Relaxed crystal structures

La3Co2Ga3 (Cmcm), no spin, relaxed in r2SCAN:
{"group": "Cmcm", "cell": {"a": 4.522, "b": 10.423, "c": 14.367}, "sites": [["La", "8f", 0, 0.4053, 0.1089], ["La", "4c", 0, 0.0784, 0.25], ["Co", "8f", 0, 0.7057, 0.0821], ["Ga", "8f", 0, 0.1229, 0.038], ["Ga", "4c", 0, 0.7722, 0.25]]}

La3Co2Ga3 (C2/m), relaxed in PBEsol:
{"group": "C2/m", "cell": {"a": 15.883, "b": 4.352, "c": 4.914, "beta": 99.25}, "sites": [["La", "2a", 0, 0, 0], ["La", "4i", 0.1629, 0, 0.5663], ["Co", "4i", 0.2105, 0, 0.0751], ["Ga", "2d", 0, 0.5, 0.5], ["Ga", "4i", 0.3549, 0, 0.9506]]}

NdCo2Ga5 (Immm), relaxed in r2SCAN:
{"group": "Immm", "cell": {"a": 3.969, "b": 6.777, "c": 9.791}, "sites": [["Nd", "2a", 0, 0, 0], ["Co", "4j", 0.5, 0, 0.2702], ["Ga", "2d", 0.5, 0, 0.5], ["Ga", "8l", 0, 0.1947, 0.3408]]}
